Relaxed surfaces of Sc2TiCo5B2 (P4/mbm)

Miller indices refer to the conventional cell with roughly a = 8.6 Å, c = 3.0 Å. A slab's termination, or an adsorbate's site, needn't be the most stable one. Unless it was free, the lattice is the bulk crystal's, which may come from another functional.

A (410) slab (20 B, 50 Co, 20 Sc and 10 Ti atoms), relaxed in PBEsol with the first 31 atoms held:
100
Lattice="2.9454 0 0 0 35.8011 0 0 0 25.1326" pbc="T T F"
Co 1.473 7.288 10.725
Sc 0 11.321 10.662
Co 1.473 32.758 10.692
B 0 8.721 10.816
Sc 0 15.848 10.871
Co 1.473 28.432 11.286
B 0 24.425 11.365
Co 1.473 1.053 11.662
Ti 0 18.954 11.662
Co 1.473 9.476 12.038
B 0 13.482 11.959
Sc 0 22.059 12.453
B 0 29.186 12.508
Co 1.473 5.149 12.632
Co 1.473 30.619 12.599
Co 1.473 12.26 12.714
Co 1.473 14.742 12.715
Co 1.473 17.223 12.716
Sc 0 26.586 12.661
Ti 0 32.642 12.715
Sc 0 2.897 12.768
Co 1.473 24.334 12.798
Co 1.473 34.665 12.831
B 0 0.297 12.922
Sc 0 7.424 12.977
Co 1.473 20.008 13.392
B 0 16.001 13.471
Ti 0 10.53 13.768
Co 1.473 28.43 13.768
Co 1.473 1.052 14.144
B 0 5.058 14.065
Co 1.473 17.762 7.552
Ti 0 35.654 7.606
B 0 30.344 8.026
Co 1.473 26.474 8.119
Sc 0 3.201 8.273
Co 1.473 29.177 8.439
Co 1.473 31.668 8.408
Sc 0 7.475 8.489
B 0 10.391 8.489
Co 1.473 11.686 8.5
Ti 0 13.752 8.45
Sc 0 19.693 8.544
Co 1.473 21.964 8.492
Co 1.473 34.157 8.582
Co 1.473 15.666 8.737
B 0 17.133 8.689
Sc 0 24.28 8.747
Co 1.473 5.319 8.771
Co 1.473 1.049 9.144
B 0 32.866 9.203
Co 1.473 9.404 9.435
Ti 0 27.398 9.548
B 0 21.882 9.819
Co 1.473 17.912 9.968
B 0 1.796 10.389
Sc 0 30.526 10.369
Co 1.473 3.197 10.473
Co 1.473 13.576 10.502
Ti 0 5.243 10.587
Co 1.473 20.659 10.626
Co 1.473 23.162 10.613
Co 1.473 25.627 10.618
Sc 0 35.001 10.591
Sc 0 13.647 14.512
B 0 20.776 14.639
Sc 0 18.161 14.689
Co 1.473 22.188 14.702
Co 1.473 32.524 14.744
Co 1.473 3.855 14.813
Co 1.473 6.316 14.813
Co 1.473 8.831 14.825
Ti 0 24.261 14.845
Co 1.473 15.905 14.925
Sc 0 30.285 14.851
Co 1.473 26.297 14.954
B 0 27.747 15.105
Sc 0 34.741 15.062
B 0 7.57 15.601
Co 1.473 11.461 15.664
Ti 0 2.081 15.88
Co 1.473 20.068 15.981
Co 1.473 28.512 16.229
B 0 32.329 16.285
B 0 12.41 16.547
Sc 0 5.196 16.695
Co 1.473 13.742 16.665
Co 1.473 24.193 16.653
Co 1.473 31.084 16.752
Co 1.473 7.518 16.94
Sc 0 9.673 16.889
Co 1.473 17.779 16.892
B 0 19.067 16.896
Sc 0 22.013 16.927
Co 1.473 0.309 16.995
Ti 0 15.761 16.951
Co 1.473 33.615 16.994
Sc 0 26.379 17.121
Co 1.473 3.002 17.31
B 0 34.932 17.402

A (221) slab (20 B, 50 Co, 20 Sc and 10 Ti atoms), relaxed in PBEsol with the first 34 atoms held:
100
Lattice="10.4927 0 0 3.3071 9.9579 0 0 0 25.4811" pbc="T T F"
Co 4.367 1.99 10.817
Co 10.165 8.496 10.817
Co 6.412 6.839 11.049
Co 4.919 8.908 11.049
Sc 7.581 9.256 11.275
Co 6.359 0.803 11.701
B 11.572 4.565 11.746
Co 2.766 5.782 11.701
B 4.452 6.999 11.655
Sc 8.444 2.307 12.127
Co 11.106 2.655 12.352
Co 9.613 4.724 12.352
Co 5.86 3.068 12.584
Co 11.658 9.573 12.584
Ti 0.286 0.206 12.763
B 4.672 1.397 12.763
Sc 3.198 3.441 12.763
Ti 7.186 5.185 12.763
Sc 11.173 6.929 12.763
B 9.699 8.973 12.763
Co 2.713 0.797 12.943
Co 8.511 7.303 12.943
Co 4.758 5.646 13.174
Co 3.265 7.715 13.174
Sc 5.927 8.063 13.4
Co 11.605 4.588 13.826
B 2.799 5.805 13.78
Co 8.012 9.567 13.826
B 9.919 3.372 13.872
Sc 6.79 1.114 14.252
Co 9.452 1.462 14.478
Co 7.959 3.531 14.478
Co 4.206 1.874 14.709
Co 10.004 8.38 14.709
B 4.251 6.853 7.616
Co 9.458 3.039 7.698
Co 5.844 8.003 7.686
Sc 11.793 4.724 7.786
Co 3.881 4.999 8.264
Sc 6.58 5.792 8.34
Co 2.375 7.086 8.264
Sc 3.978 9.398 8.34
Co 1.092 2.077 8.547
Ti 3.526 2.519 8.468
Co 9.215 5.361 8.547
Ti 10.402 7.531 8.468
B 9.654 1.346 8.605
B 7.913 3.759 8.605
Co 5.948 3.226 8.841
Co 11.836 9.607 8.841
Co 3.237 0.16 9.036
Sc 5.956 0.512 9.003
Co 8.072 8.001 9.036
Co 7.961 1.959 9.567
B 2.698 5.733 9.646
Co 4.444 6.992 9.613
B 6.101 8.188 9.56
Sc 10.103 3.505 10.03
Co 2.274 3.834 10.206
Co 11.256 5.929 10.206
Co 10.009 0.794 10.523
Co 7.501 4.27 10.523
Ti 1.93 1.373 10.621
Sc 4.866 4.642 10.627
Ti 8.811 6.378 10.621
Sc 12.839 8.133 10.627
B 8.027 0.199 10.659
B 6.312 2.576 10.659
B 3.042 0.199 14.873
Sc 1.534 2.228 14.88
Ti 5.55 3.998 14.886
Sc 9.498 5.732 14.88
B 8.047 7.804 14.873
Ti 12.443 8.986 14.886
Co 6.866 6.1 14.993
Co 4.36 9.573 14.993
Co 3.122 4.447 15.319
Co 12.104 6.54 15.319
Sc 4.293 6.883 15.579
Co 9.921 3.373 15.932
B 11.681 4.643 15.852
B 8.277 2.187 16.035
Co 6.358 8.374 16.017
Co 7.785 0.254 16.392
Co 6.288 2.329 16.392
Sc 8.378 9.831 16.517
Co 2.504 0.774 16.68
Co 8.424 7.111 16.68
Co 5.23 4.998 16.914
B 6.526 6.527 16.918
Co 2.799 8.367 16.914
B 4.658 9.116 16.918
Ti 4.015 2.837 17.065
Ti 10.857 7.895 17.065
Sc 10.27 1.063 17.165
Co 1.609 3.279 17.214
Sc 7.838 4.432 17.165
Co 10.519 5.473 17.214
Sc 2.572 5.642 17.717
B 10.374 3.7 17.82

A (201) slab (20 B, 50 Co, 20 Sc and 10 Ti atoms), relaxed in PBEsol:
100
Lattice="8.6831 0 0 0 10.4927 0 0 0 27.0869" pbc="T T F"
Ti 0.042 0.235 7.563
Co 3.805 7.808 7.924
Co 0.511 2.515 8.045
B 3.335 9.698 8.149
Sc 7.131 3.921 8.175
B 0.971 4.436 8.179
Sc 5.831 9.176 8.209
Co 6.848 1.263 8.551
Co 6.208 6.573 8.563
Co 4.387 0.817 8.781
Sc 2.903 2.912 8.811
Co 8.616 6.041 8.773
Sc 1.51 8.076 8.892
Co 1.918 0.319 9
Co 2.372 5.549 9.068
B 5.406 2.536 9.263
B 7.624 7.759 9.273
Co 4.973 4.471 9.742
Co 8.096 9.697 9.665
Ti 4.349 6.887 9.938
Ti 8.665 1.64 10.025
Co 0.58 4.063 10.114
Co 3.73 9.312 10.078
B 3.302 0.84 10.455
B 1.039 6.064 10.463
Sc 7.151 5.624 10.748
Sc 5.863 0.367 10.754
Co 6.742 3.008 10.783
Co 6.292 8.271 10.772
Co 4.338 2.489 11.057
Co 0.008 7.75 11.067
Co 1.942 1.994 11.439
Sc 2.825 4.554 11.419
Co 2.412 7.248 11.444
Sc 1.528 9.793 11.435
B 5.36 4.196 11.719
B 7.671 9.438 11.722
Co 4.945 6.145 12.234
Co 8.077 0.887 12.261
Ti 4.345 8.55 12.343
Co 3.736 0.483 12.43
Ti 8.68 3.311 12.366
Co 0.605 5.736 12.438
B 3.31 2.455 12.873
B 1.035 7.693 12.886
Sc 5.863 2.061 13.175
Co 6.741 4.638 13.211
Sc 7.166 7.308 13.178
Co 6.287 9.877 13.217
Co 4.345 4.137 13.541
Co 0.003 9.377 13.546
Sc 1.522 0.96 13.912
Co 1.946 3.637 13.87
Sc 2.824 6.207 13.909
Co 2.4 8.876 13.876
B 7.652 0.567 14.214
B 5.377 5.821 14.201
Co 4.947 7.778 14.649
Co 8.078 2.539 14.657
Ti 0.004 4.965 14.744
Ti 4.339 10.203 14.721
Co 3.735 2.135 14.826
Co 0.604 7.369 14.853
B 3.329 4.076 15.365
B 1.019 9.318 15.368
Co 6.284 1.027 15.648
Co 6.754 6.266 15.643
Sc 5.87 3.722 15.651
Sc 7.167 8.96 15.668
Co 8.68 0.532 16.03
Co 4.35 5.764 16.02
Co 2.401 0.013 16.304
Sc 1.521 2.654 16.333
Co 1.95 5.243 16.315
Sc 2.81 7.89 16.339
B 7.644 2.182 16.632
B 5.38 7.45 16.624
Co 8.071 4.202 17.009
Co 4.922 9.451 16.973
Ti 4.323 1.381 17.062
Ti 0.007 6.627 17.148
Co 0.632 9.043 17.345
Co 3.754 3.817 17.422
B 1.064 0.486 17.824
B 3.282 5.755 17.814
Co 6.714 7.965 18.019
Co 6.259 2.702 18.087
Sc 5.851 5.438 18.195
Sc 7.245 0.109 18.276
Co 0.046 2.205 18.306
Co 4.275 7.474 18.314
Co 2.506 1.759 18.536
Co 1.866 6.941 18.523
B 7.676 3.816 18.938
Sc 1.49 4.338 18.878
B 5.312 9.078 18.908
Sc 2.79 9.593 18.912
Co 4.853 0.506 19.042
Co 8.146 5.706 19.163
Ti 4.384 2.786 19.524

A (320) slab (20 B, 50 Co, 20 Sc and 10 Ti atoms), relaxed in PBEsol with the first 48 atoms held:
100
Lattice="2.9454 0 0 0 31.3072 0 0 0 29.05" pbc="T T F"
Sc 0 0.782 11.668
B 0 11.805 11.679
B 0 19.554 11.731
Co 1.473 13.245 11.967
Ti 0 28.899 11.967
B 0 6.937 12.203
B 0 14.686 12.255
Sc 0 25.708 12.266
Co 1.473 5.556 12.6
Sc 0 17.157 12.749
Co 1.473 23.449 12.707
Co 1.473 10.908 12.801
Co 1.473 8.058 13.1
Ti 0 3.612 13.171
Co 1.473 19.266 13.171
Co 1.473 30.474 13.242
Co 1.473 27.624 13.542
Co 1.473 15.082 13.636
Sc 0 21.375 13.593
Co 1.473 1.668 13.742
B 0 0.288 14.139
Sc 0 12.824 14.076
B 0 23.846 14.087
Ti 0 9.633 14.375
Co 1.473 25.287 14.375
B 0 18.978 14.612
Sc 0 6.442 14.675
B 0 26.727 14.663
Co 1.473 17.597 15.008
Co 1.473 4.184 15.115
Co 1.473 22.949 15.209
Sc 0 29.198 15.158
Co 1.473 20.1 15.509
Co 1.473 0 15.579
Ti 0 15.654 15.579
Co 1.473 11.208 15.65
Co 1.473 8.358 15.95
Sc 0 2.109 16.001
Co 1.473 27.124 16.044
Co 1.473 13.71 16.151
B 0 4.58 16.495
B 0 12.329 16.547
Sc 0 24.865 16.484
Co 1.473 6.021 16.784
Ti 0 21.674 16.784
B 0 31.019 17.02
B 0 7.461 17.072
Sc 0 18.484 17.083
Sc 0 1.673 7.572
Co 1.473 30.747 7.961
Co 1.473 26.413 8.501
Co 1.473 6.312 8.586
Co 1.473 3.599 8.781
Sc 0 28.565 8.782
Co 1.473 8.911 9.104
B 0 7.54 9.201
B 0 31.061 9.252
Co 1.473 1.233 9.584
B 0 2.707 9.829
B 0 26.177 9.782
Sc 0 13.65 9.967
Sc 0 5.141 10.347
Co 1.473 11.379 10.333
Co 1.473 24.808 10.32
Co 1.473 30.164 10.408
Ti 0 22.863 10.737
Co 1.473 27.351 10.72
Co 1.473 7.226 10.797
Co 1.473 18.387 10.994
Sc 0 9.335 11.172
Co 1.473 15.605 11.183
Co 1.473 3.047 11.263
Co 1.473 20.98 11.411
Co 1.473 29.635 17.384
Sc 0 9.956 17.538
Co 1.473 16.206 17.527
Co 1.473 3.678 17.653
Co 1.473 0.865 17.89
Co 1.473 12.038 17.98
Ti 0 27.758 18.003
Co 1.473 20.414 18.348
Co 1.473 23.193 18.29
Sc 0 14.129 18.379
Co 1.473 25.69 18.441
Co 1.473 7.855 18.481
Sc 0 5.605 18.842
B 0 24.391 18.805
B 0 16.603 18.898
Ti 0 2.241 19.032
Co 1.473 18.021 19.202
B 0 11.731 19.493
B 0 19.505 19.493
Co 1.473 10.343 19.778
Sc 0 21.906 20.027
Co 1.473 15.691 20.065
Ti 0 8.627 20.29
Co 1.473 12.892 20.295
Co 1.473 19.859 20.786
Sc 0 17.702 21.253
Ti 0 14.303 21.415

A (221) slab (20 B, 50 Co, 20 Sc and 10 Ti atoms), relaxed in PBEsol with the first 38 atoms held:
100
Lattice="10.4927 0 0 3.3071 9.9579 0 0 0 25.1462" pbc="T T F"
B 8.045 0.208 10.684
Ti 1.939 1.399 10.684
B 6.326 2.591 10.684
Sc 4.851 4.634 10.684
Ti 8.839 6.378 10.684
Sc 12.827 8.122 10.684
Co 4.367 1.99 10.863
Co 10.165 8.496 10.863
Co 6.412 6.839 11.095
Co 4.919 8.908 11.095
Sc 7.581 9.256 11.32
Co 6.359 0.803 11.746
Co 2.766 5.782 11.746
B 4.452 6.999 11.701
B 11.572 4.565 11.792
Sc 8.444 2.307 12.173
Co 11.106 2.655 12.398
Co 9.613 4.724 12.398
Co 5.86 3.068 12.63
Co 11.658 9.573 12.63
Ti 0.286 0.206 12.809
B 4.672 1.397 12.809
Sc 3.198 3.441 12.809
Ti 7.186 5.185 12.809
Sc 11.173 6.929 12.809
B 9.699 8.973 12.809
Co 2.713 0.797 12.988
Co 8.511 7.303 12.988
Co 4.758 5.646 13.22
Co 3.265 7.715 13.22
Sc 5.927 8.063 13.446
B 2.799 5.805 13.826
B 9.919 3.372 13.917
Co 11.605 4.588 13.872
Co 8.012 9.567 13.872
Sc 6.79 1.114 14.298
Co 9.452 1.462 14.523
Co 7.959 3.531 14.523
B 4.235 6.842 7.65
Co 5.866 8.018 7.726
B 7.463 9.171 7.715
Co 9.481 3.056 7.752
Sc 11.8 4.729 7.817
Co 3.871 4.994 8.296
Co 2.367 7.078 8.296
Sc 6.563 5.783 8.373
Sc 3.964 9.385 8.373
Ti 3.543 2.533 8.499
Ti 10.421 7.542 8.499
B 9.668 1.349 8.644
Co 1.109 2.063 8.602
B 7.92 3.771 8.644
Co 9.208 5.381 8.602
Co 5.955 3.238 8.881
Co 11.85 9.61 8.881
Co 3.213 0.156 9.034
Sc 5.974 0.525 9.043
Co 8.061 7.979 9.034
Co 7.979 1.972 9.606
Co 4.44 6.99 9.646
B 6.071 8.166 9.631
B 2.7 5.734 9.688
Sc 10.112 3.511 10.072
Co 2.279 3.838 10.252
Co 11.261 5.932 10.252
Co 10.02 0.797 10.568
Co 7.507 4.28 10.568
Co 4.196 1.864 14.794
Co 9.992 8.374 14.794
B 3.032 0.196 14.917
Sc 1.529 2.23 14.931
Ti 5.54 3.982 14.926
Sc 9.498 5.727 14.931
B 8.041 7.795 14.917
Ti 12.425 8.982 14.926
Co 6.854 6.094 15.036
Co 4.351 9.563 15.036
Co 3.118 4.453 15.35
Co 12.109 6.535 15.35
Sc 4.291 6.882 15.613
B 11.656 4.625 15.901
Co 9.935 3.383 16.005
B 8.286 2.193 16.103
Co 6.354 8.371 16.054
Co 7.787 0.254 16.447
Co 6.288 2.331 16.447
Sc 8.376 9.83 16.572
Co 2.48 0.742 16.732
Co 8.385 7.098 16.732
Co 5.216 4.98 16.952
B 6.479 6.537 16.961
Co 2.778 8.36 16.952
B 4.653 9.068 16.961
Sc 10.264 1.012 17.15
Ti 3.947 2.827 17.089
Sc 7.788 4.443 17.15
Ti 10.827 7.833 17.089
Co 1.6 3.287 17.228
Co 10.524 5.462 17.228
Sc 2.589 5.654 17.722

A (301) slab (20 B, 50 Co, 20 Sc and 10 Ti atoms), relaxed in PBEsol:
100
Lattice="8.6831 0 0 0 12.3884 0 0 0 25.0501" pbc="T T F"
B 3.36 5.668 7.739
Co 6.721 7.808 7.759
Sc 2.842 9.355 7.786
Co 3.799 3.753 7.918
Sc 5.876 5.132 7.851
Ti 4.268 1.18 7.953
Co 4.362 7.387 8.015
B 5.375 9.192 8.188
Co 4.954 11.151 8.364
Co 1.973 6.936 8.455
B 1.01 0.509 8.69
Co 6.183 2.61 8.683
Sc 1.427 4.299 8.652
Sc 7.214 0.02 8.758
Co 0.682 10.919 8.802
Ti 8.667 8.432 8.886
Co 8.645 2.234 9.01
B 7.616 4.004 9.169
Co 2.406 1.802 9.347
Co 8.037 6.021 9.275
Co 6.769 9.864 9.513
Co 3.773 5.651 9.698
B 3.32 7.686 9.695
Sc 2.817 11.574 9.853
Ti 4.355 3.257 10.025
Sc 5.883 7.323 10.025
Co 4.316 9.456 9.965
Co 4.937 0.817 10.221
B 5.424 11.238 10.244
Co 1.918 9.017 10.363
Co 6.28 4.757 10.564
Co 0.603 0.536 10.669
B 1.03 2.576 10.668
Co 0 4.318 10.942
Sc 1.507 6.403 10.896
Ti 0.006 10.522 10.95
Sc 7.15 2.158 11.021
B 7.656 6.099 11.266
Co 8.098 8.107 11.326
Co 2.396 3.907 11.403
Co 6.754 11.995 11.559
Co 3.735 7.761 11.681
B 3.296 9.775 11.717
Sc 2.824 1.286 11.957
Ti 4.345 5.36 12.037
Co 4.35 11.553 11.993
Sc 5.871 9.443 12.069
B 5.363 0.944 12.293
Co 4.946 2.955 12.399
Co 1.948 11.132 12.428
Co 6.29 6.833 12.622
Co 0.604 2.622 12.651
B 1.021 4.633 12.757
Ti 0.003 0.217 13.013
Sc 1.529 8.522 12.981
Sc 7.166 4.291 13.093
Co 0.009 6.412 13.057
B 7.637 8.19 13.333
Co 8.077 10.204 13.369
Co 2.413 5.97 13.491
Co 6.738 1.67 13.647
Co 3.757 9.858 13.724
B 3.314 11.865 13.784
Sc 2.808 3.418 14.029
Co 4.342 1.259 14.109
Ti 4.348 7.443 14.101
Sc 5.849 11.562 14.154
B 5.371 3.001 14.382
Co 4.945 5.041 14.381
Co 1.938 0.819 14.486
Co 6.26 8.948 14.687
Co 0.596 4.759 14.829
B 1.082 6.727 14.807
Ti 0.014 2.319 15.025
Sc 1.541 10.642 15.025
Co 8.657 8.509 15.085
Sc 7.158 6.391 15.198
B 7.662 10.278 15.355
Co 8.114 12.314 15.352
Co 2.427 8.101 15.537
Co 6.748 3.775 15.703
Co 3.696 11.944 15.775
B 3.274 1.573 15.881
Co 4.303 3.343 16.04
Co 5.024 7.046 16.248
Ti 4.325 9.533 16.164
Sc 2.872 5.557 16.292
Sc 5.768 1.277 16.398
Co 1.842 2.966 16.367
B 5.352 5.068 16.36
Co 6.314 11.029 16.595
Co 0.613 6.814 16.687
B 1.034 8.773 16.863
Co 0.021 10.578 17.035
Co 8.14 1.823 17.132
Ti 8.609 4.396 17.097
Sc 1.534 0.444 17.2
Sc 7.183 8.61 17.264
Co 2.379 10.157 17.291
B 7.701 12.297 17.311
